Relaxed surfaces of HgSiAlGaAs4 (I-4)

Miller indices refer to the conventional cell with roughly a = 5.8 Å, c = 11.2 Å. A slab's termination, or an adsorbate's site, needn't be the most stable one. Unless it was free, the lattice is the bulk crystal's, which may come from another functional.

A (110) slab (3 Al, 12 As, 3 Ga, 3 Hg and 3 Si atoms), relaxed in r2SCAN with the first 8 atoms held:
24
Lattice="6.9278 0 0 -2.1042 6.6005 0 0 0 24.5226" pbc="T T F"
Hg 0 0 11.158
As 0.152 2.622 11.159
Si 2.412 3.3 11.158
As 2.372 5.659 11.158
As 3.562 2.461 13.039
Ga 3.464 0 13.202
Al -1.052 3.3 13.202
As -0.955 5.76 13.365
As -0.229 2.423 6.906
As 2.458 6.076 6.899
Hg 2.033 3.568 7.465
Si 6.591 0.245 7.618
As -0.908 5.737 8.916
Al 3.516 0.007 9.072
Ga 5.875 3.265 9.085
As 3.567 2.455 9.294
As 0.041 2.384 15.211
As 2.571 5.843 15.217
Si 6.919 0.014 15.276
Hg 2.606 3.156 15.45
Al 3.21 0.366 16.81
Ga 5.488 3.438 16.84
As -1.112 5.889 17.29
As 3.531 2.508 17.88

A (100) slab (4 Al, 16 As, 4 Ga, 4 Hg and 4 Si atoms), relaxed in r2SCAN:
32
Lattice="5.7808 0 0 0 11.1868 0 0 0 25.4719" pbc="T T F"
As 0.973 0.755 7.149
As 4.842 10.229 7.113
Hg 1.627 6.727 7.713
Si 2.917 11.063 8.436
Al 5.723 8.577 8.746
Ga 0.242 2.252 8.943
As 3.973 1.455 9.826
As 1.409 4.218 9.793
As 4.331 6.829 9.795
As 1.742 9.668 9.919
Si 5.756 5.527 11.195
Hg 5.746 11.181 11.251
Al 2.749 2.886 11.371
Ga 3.026 8.199 11.353
As 4.426 4.142 12.611
As 1.337 6.934 12.59
As 1.553 1.34 12.882
As 4.245 9.735 12.861
Ga 5.645 2.606 14.119
Al 0.141 8.479 14.101
Hg 2.925 5.588 14.221
Si 2.915 11.12 14.277
As 1.148 4.075 15.553
As 4.699 7.048 15.646
As 4.34 1.236 15.677
As 1.481 9.811 15.679
Ga 2.648 7.846 16.529
Al 2.948 2.984 16.726
Si 5.754 5.47 17.036
Hg 1.263 1.133 17.759
As 1.918 6.348 18.323
As 3.829 4.635 18.359

A (102) slab (6 Al, 24 As, 6 Ga, 6 Hg and 6 Si atoms), relaxed in r2SCAN with the first 16 atoms held:
48
Lattice="5.7808 0 0 0 16.0877 0 0 0 24.3865" pbc="T T F"
As 1.56 3.756 11.09
As 1.33 15.857 11.127
Ga 2.89 1.68 11.189
Si 2.89 5.702 11.189
Al 2.89 9.724 11.189
Hg 2.89 13.746 11.189
As 1.561 7.648 11.287
As 1.33 11.634 11.251
As 4.22 5.736 13.137
As 4.45 9.723 13.1
Hg 0 3.624 13.198
Ga 0 7.646 13.198
Si 0 11.668 13.198
Al 0 15.69 13.198
As 4.221 1.513 13.26
As 4.451 13.615 13.297
As 1.584 7.945 6.708
As 1.059 4.014 6.87
As 1.36 11.713 7.123
As 1.167 15.702 7.078
Hg 2.433 1.907 7.536
Ga 2.411 5.837 7.626
Si 2.51 9.789 7.686
Al 2.48 13.805 7.8
Hg 0.138 7.718 9.023
Al 0.055 3.73 9.08
As 4.498 13.868 9.092
Si 0.047 15.843 9.117
As 4.449 1.683 9.238
As 4.251 5.67 9.246
As 4.274 9.818 9.164
Ga 5.761 11.791 9.192
As 1.354 11.706 15.143
Al 2.882 5.595 15.208
As 1.392 7.562 15.226
As 1.543 15.69 15.157
Si 2.928 1.524 15.264
As 1.62 3.512 15.283
Ga 2.942 13.652 15.309
Hg 3.041 9.668 15.376
Ga 5.399 3.555 16.597
Si 5.409 7.584 16.705
Al 5.278 11.518 16.742
Hg 5.328 15.452 16.898
As 4.063 1.664 17.305
As 4.271 5.648 17.26
As 3.926 13.346 17.517
As 4.482 9.411 17.697

A (103) slab (8 Al, 32 As, 8 Ga, 8 Hg and 8 Si atoms), relaxed in r2SCAN with the first 22 atoms held:
64
Lattice="10.7159 0 0 3.1185 11.133 0 0 0 26.6742" pbc="T T F"
As 4.254 0.429 11.42
As 5.813 5.995 11.42
Hg 7.398 3.931 11.77
Hg 8.958 9.497 11.77
As 9.825 4.872 12.121
As 11.384 10.439 12.121
Ga 11.197 2.867 12.554
Ga 12.756 8.433 12.554
As 2.82 3.593 12.861
As 4.379 9.16 12.861
Si 4.28 1.803 13.337
Si 5.839 7.369 13.337
As 6.458 2.573 13.813
As 8.018 8.14 13.813
Al 8.079 0.739 14.121
Al 9.638 6.305 14.121
As 10.292 1.739 14.553
As 11.851 7.305 14.553
Hg 2.721 5.241 14.904
Hg 4.28 10.808 14.904
As 3.588 0.616 15.255
As 5.147 6.182 15.255
As 5.04 0.24 7.467
As 6.13 5.205 7.731
Si 2.807 0.089 7.983
As 10.534 4.629 8.083
As 11.913 10.531 8.08
Hg 1.314 2.346 8.342
Al 8.166 4.056 8.506
Al 9.645 9.709 8.495
As 4.162 3.925 8.72
As 5.239 9.191 8.927
Hg 2.593 8.584 8.963
Ga 6.607 7.037 9.337
Ga 5.091 1.78 9.459
As 8.989 7.706 9.664
As 7.479 2.189 9.822
Si 10.544 5.905 10.105
Si 8.977 0.442 10.19
As 0.415 1.264 10.696
As 1.984 6.755 10.667
Al 3.672 4.931 10.916
Al 5.133 10.57 11.016
Ga 8.151 9.752 15.647
Ga 6.395 4.144 15.741
As 8.763 4.874 15.996
As 10.479 10.475 16.019
Si 10.127 3.011 16.542
Si 11.933 8.656 16.506
As 1.626 3.782 16.9
As 3.454 9.333 16.962
Al 3.468 2.202 17.219
Al 5.093 7.483 17.331
Hg 9.298 6.727 17.717
As 7.324 8.633 17.745
As 5.455 3.497 17.896
Ga 2.254 5.727 18.168
Ga 0.497 0.221 18.264
Hg 6.971 0.804 18.305
As 9.462 1.93 18.576
As 11.506 7.639 18.604
Si 7.646 10.754 18.672
As 4.548 5.623 18.929
As 2.692 0.9 19.216
